Relaxed structures: P63/mmc NbSe2(0001) on Pmn21 Cu2MgSiSe4(110)

13 cells of NbSe2(0001) on 2 of Cu2MgSiSe4(110), with [2-750] along [1-11]; the film is strained by +3.9% and −3.8% in the plane and +0.2% along its normal. The learned potential PET-MAD placed the film on the substrate, for up to three pairs of terminations. DFT then relaxed up to 6 Å on each side of the interface, with the rest of the substrate held and the rest of the film rigid, and the same atoms of each slab alone.

The interface (40 Cu, 20 Mg, 26 Nb, 132 Se and 20 Si atoms), relaxed in r2SCAN+rVV10:
238
Lattice="6.4949 10.4114 0 -6.4949 10.4114 0 0 0 50.4" pbc="T T F"
Se -2.625 6.82 6.754
Se 3.87 6.82 6.754
Se -5.596 9.459 7.325
Se 0.899 9.459 7.325
Mg -0.375 7.321 7.778
Cu -3.374 8.767 7.809
Cu 3.121 8.767 7.809
Mg -0.375 17.733 7.778
Se -2.544 13.762 7.905
Se 3.951 13.762 7.905
Se 0.945 5.288 8.505
Si -3.238 5.425 8.452
Si 3.256 5.425 8.452
Se 0.945 15.699 8.505
Cu -0.397 3.316 8.711
Cu -0.397 13.727 8.711
Se -2.199 10.219 9.235
Se 4.296 10.219 9.235
Si 0.104 10.106 9.345
Si 0.104 20.517 9.345
Se 0.978 1.758 9.753
Se 0.978 12.169 9.753
Cu -3.067 12.434 9.783
Cu 3.428 12.434 9.783
Cu -0.006 6.362 10.449
Cu -0.006 16.774 10.449
Se -2.422 6.179 10.506
Se -2.422 16.59 10.506
Mg -3.174 8.623 11.003
Se 0.73 8.609 10.987
Mg 3.321 8.623 11.003
Se 0.73 19.02 10.987
Mg 0.078 2.631 11.979
Se -2.503 13.007 12.02
Mg 0.078 13.043 11.979
Se 3.992 13.007 12.02
Se 0.858 5.069 12.39
Cu -3.251 15.265 12.385
Cu 3.244 15.265 12.385
Se 0.857 15.48 12.39
Cu -0.004 9.427 13.125
Cu -0.004 19.838 13.125
Se -2.39 9.465 13.338
Se 4.105 9.465 13.338
Si -3.191 11.588 13.681
Si 3.304 11.588 13.681
Se -5.485 11.503 13.78
Se 1.01 11.503 13.78
Se -2.237 5.825 14.334
Se -2.237 16.236 14.334
Si 0.057 5.74 14.433
Si 0.057 16.151 14.433
Se 0.857 7.864 14.777
Se 0.858 18.275 14.777
Cu -3.251 7.901 14.989
Cu 3.244 7.901 14.989
Cu -0.004 2.063 15.729
Se -2.39 12.259 15.725
Se 4.105 12.259 15.725
Cu -0.004 12.475 15.729
Se 0.745 4.321 16.095
Mg -3.17 14.697 16.136
Se 0.745 14.732 16.095
Mg 3.325 14.697 16.136
Mg 0.078 8.65 17.12
Mg 0.078 19.062 17.12
Se -2.503 8.615 17.162
Se 3.992 8.615 17.162
Cu -3.251 10.872 17.527
Cu 3.244 10.872 17.527
Se -5.637 11.088 17.531
Se 0.857 11.088 17.531
Cu -0.004 5.034 18.267
Cu -0.004 15.446 18.267
Se -2.39 5.072 18.48
Se -2.39 15.483 18.48
Si -3.191 7.195 18.823
Si 3.304 7.195 18.823
Se 1.01 7.111 18.922
Se 1.01 17.522 18.922
Se -2.237 11.843 19.476
Se 4.258 11.843 19.476
Si 0.057 1.347 19.575
Si 0.057 11.759 19.575
Se 0.858 3.471 19.919
Se 0.857 13.882 19.919
Cu -3.251 13.92 20.131
Cu 3.244 13.92 20.131
Se -2.39 7.866 20.867
Se 4.105 7.866 20.867
Cu -0.004 8.082 20.871
Cu -0.004 18.493 20.871
Se -5.75 10.339 21.236
Se 0.745 10.339 21.236
Mg -3.17 10.304 21.278
Mg 3.325 10.304 21.278
Se -2.503 4.222 22.304
Mg 0.078 4.258 22.262
Se -2.503 14.633 22.304
Mg 0.078 14.669 22.262
Cu -3.251 6.479 22.669
Cu 3.244 6.479 22.669
Se 0.857 6.695 22.673
Se 0.857 17.106 22.673
Cu -0.004 0.641 23.409
Cu -0.004 11.053 23.409
Se -2.39 11.091 23.621
Se 4.105 11.091 23.621
Si -3.191 13.214 23.965
Si 3.304 13.214 23.965
Se 1.01 2.718 24.064
Se 1.01 13.129 24.064
Se -2.237 7.451 24.618
Se 4.258 7.451 24.618
Si 0.057 7.366 24.717
Si 0.057 17.777 24.717
Se -5.637 9.489 25.06
Se 0.858 9.489 25.06
Cu -3.251 9.527 25.273
Cu 3.244 9.527 25.273
Cu -0.004 3.689 26.013
Se -2.39 13.885 26.009
Se 4.105 13.885 26.009
Cu -0.004 14.101 26.013
Mg -3.181 5.896 26.394
Se 0.753 5.934 26.36
Mg 3.334 5.912 26.427
Se 0.737 16.344 26.365
Se -2.516 10.271 27.439
Mg 0.081 10.259 27.432
Se 3.968 10.28 27.434
Mg 0.07 20.683 27.427
Se 0.86 2.311 27.758
Se 0.855 12.714 27.764
Cu -3.235 12.566 27.914
Cu 3.253 12.569 27.909
Cu 0.099 6.495 28.598
Cu 0.075 16.879 28.613
Se -2.318 6.675 28.676
Se 4.166 6.718 28.725
Si -3.169 8.791 29.074
Si 3.33 8.853 29.123
Se 1.03 8.639 29.196
Se 1.031 19.027 29.151
Si 0.084 3.024 29.812
Cu 3.03 4.961 29.798
Si 0.134 13.411 29.844
Cu 3.039 15.344 29.771
Se -2.207 13.391 29.928
Se 4.255 13.353 29.944
Se 0.794 5.09 30.385
Se 0.811 15.488 30.396
Cu -0.179 20.372 30.634
Cu -0.202 9.962 30.717
Se -2.395 9.281 31.147
Se 4.122 9.39 31.165
Se 0.765 1.55 31.371
Se 0.89 11.902 31.354
Mg -3.2 11.689 31.589
Mg 3.457 11.81 31.958
Se 0.186 4 34.072
Se -2.307 6.403 34.076
Se 1.193 7.207 34.127
Se -4.811 8.8 34.14
Se 3.167 13.627 34.078
Se -2.827 15.225 34.107
Se 0.675 16.029 34.149
Se 4.694 7.969 34.191
Se -1.256 9.618 34.214
Se 2.19 10.39 34.213
Se 5.629 11.183 34.202
Se -3.742 11.995 34.213
Se -0.351 12.827 34.201
Nb 0.665 2.205 35.798
Nb -1.754 4.515 35.766
Nb 1.679 5.272 35.787
Nb -4.23 6.88 35.796
Nb -0.815 7.626 35.801
Nb 2.71 8.428 35.838
Nb -3.275 10.032 35.842
Nb 1.165 14.12 35.807
Nb -1.28 16.446 35.834
Nb -0.283 19.675 35.837
Nb 0.228 10.978 35.873
Nb 3.674 11.813 35.851
Nb -2.291 13.436 35.856
Se 5.684 11.199 37.438
Se -3.819 11.992 37.408
Se 0.166 4.012 37.482
Se -2.309 6.38 37.476
Se 1.166 7.19 37.462
Se 4.693 7.983 37.489
Se -4.806 8.773 37.481
Se -1.284 9.578 37.47
Se 2.216 10.387 37.47
Se -0.322 12.838 37.52
Se 3.181 13.666 37.465
Se -2.864 15.246 37.52
Se 0.697 16.025 37.467
Se -1.417 2.778 40.518
Se 2.081 3.579 40.518
Se -0.417 5.981 40.518
Se 3.08 6.782 40.518
Se -2.915 8.384 40.518
Se 0.582 9.185 40.518
Se 4.079 9.986 40.518
Se -5.414 10.787 40.518
Se -1.916 11.588 40.518
Se 1.581 12.388 40.518
Se -0.917 14.791 40.518
Se 2.58 15.592 40.518
Se 0.082 17.994 40.518
Nb 0.56 2.271 42.163
Nb -1.938 4.674 42.163
Nb 1.56 5.474 42.163
Nb -0.938 7.877 42.163
Nb 2.559 8.678 42.163
Nb -3.437 10.28 42.163
Nb 0.061 11.081 42.163
Nb 3.558 11.882 42.163
Nb -2.437 13.483 42.163
Nb 1.06 14.284 42.163
Nb -1.438 16.687 42.163
Nb 2.059 17.488 42.163
Nb -0.439 19.89 42.163
Se -1.418 2.78 43.83
Se 2.079 3.58 43.83
Se -0.419 5.983 43.83
Se 3.078 6.784 43.83
Se -2.917 8.386 43.83
Se 0.58 9.187 43.83
Se 4.077 9.988 43.83
Se -5.415 10.788 43.83
Se -1.918 11.589 43.83
Se 1.579 12.39 43.83
Se -0.919 14.793 43.83
Se 2.579 15.594 43.83
Se 0.081 17.996 43.83

The strained slab of P63/mmc NbSe2(0001) alone (26 Nb and 52 Se atoms), relaxed in r2SCAN+rVV10:
78
Lattice="6.4949 10.4114 0 -6.4949 10.4114 0 0 0 23.04" pbc="T T F"
Se 0.164 4.016 6.69
Se -2.333 6.419 6.69
Se 1.162 7.22 6.692
Se 4.661 8.022 6.692
Se -4.834 8.822 6.686
Se -1.337 9.625 6.688
Se 2.16 10.424 6.684
Se 5.657 11.227 6.685
Se -3.833 12.027 6.686
Se -0.337 12.826 6.687
Se 3.161 13.627 6.689
Se -2.834 15.229 6.688
Se 0.665 16.03 6.691
Nb 0.691 2.107 8.357
Nb -1.812 4.515 8.358
Nb 1.687 5.315 8.357
Nb -4.307 6.925 8.357
Nb -0.814 7.729 8.358
Nb 2.685 8.528 8.357
Nb -3.317 10.124 8.357
Nb 0.19 10.925 8.357
Nb 3.681 11.721 8.357
Nb -2.311 13.325 8.357
Nb 1.185 14.121 8.357
Nb -1.312 16.529 8.358
Nb -0.31 19.744 8.357
Se 0.167 4.013 10.009
Se -2.331 6.416 10.01
Se 1.166 7.218 10.008
Se 4.664 8.02 10.008
Se -4.832 8.82 10.013
Se -1.335 9.623 10.011
Se 2.162 10.422 10.014
Se 5.659 11.225 10.013
Se -3.831 12.024 10.013
Se -0.335 12.824 10.012
Se 3.163 13.624 10.011
Se -2.831 15.226 10.012
Se 0.668 16.027 10.008
Se -1.386 2.76 12.988
Se 2.111 3.561 12.988
Se -0.387 5.963 12.988
Se 3.111 6.764 12.988
Se -2.885 8.366 12.988
Se 0.613 9.167 12.988
Se 4.11 9.968 12.988
Se -5.383 10.768 12.988
Se -1.885 11.569 12.988
Se 1.612 12.37 12.988
Se -0.886 14.773 12.988
Se 2.611 15.574 12.988
Se 0.113 17.976 12.988
Nb 0.591 2.253 14.633
Nb -1.907 4.655 14.633
Nb 1.59 5.456 14.633
Nb -0.908 7.859 14.633
Nb 2.59 8.66 14.633
Nb -3.406 10.262 14.633
Nb 0.092 11.062 14.633
Nb 3.589 11.863 14.633
Nb -2.406 13.465 14.633
Nb 1.091 14.266 14.633
Nb -1.407 16.669 14.633
Nb 2.09 17.469 14.633
Nb -0.408 19.872 14.633
Se -1.387 2.761 16.3
Se 2.11 3.562 16.3
Se -0.388 5.965 16.3
Se 3.109 6.766 16.3
Se -2.886 8.367 16.3
Se 0.611 9.168 16.3
Se 4.108 9.969 16.3
Se -5.384 10.77 16.3
Se -1.887 11.571 16.3
Se 1.61 12.372 16.3
Se -0.888 14.774 16.3
Se 2.609 15.575 16.3
Se 0.111 17.978 16.3
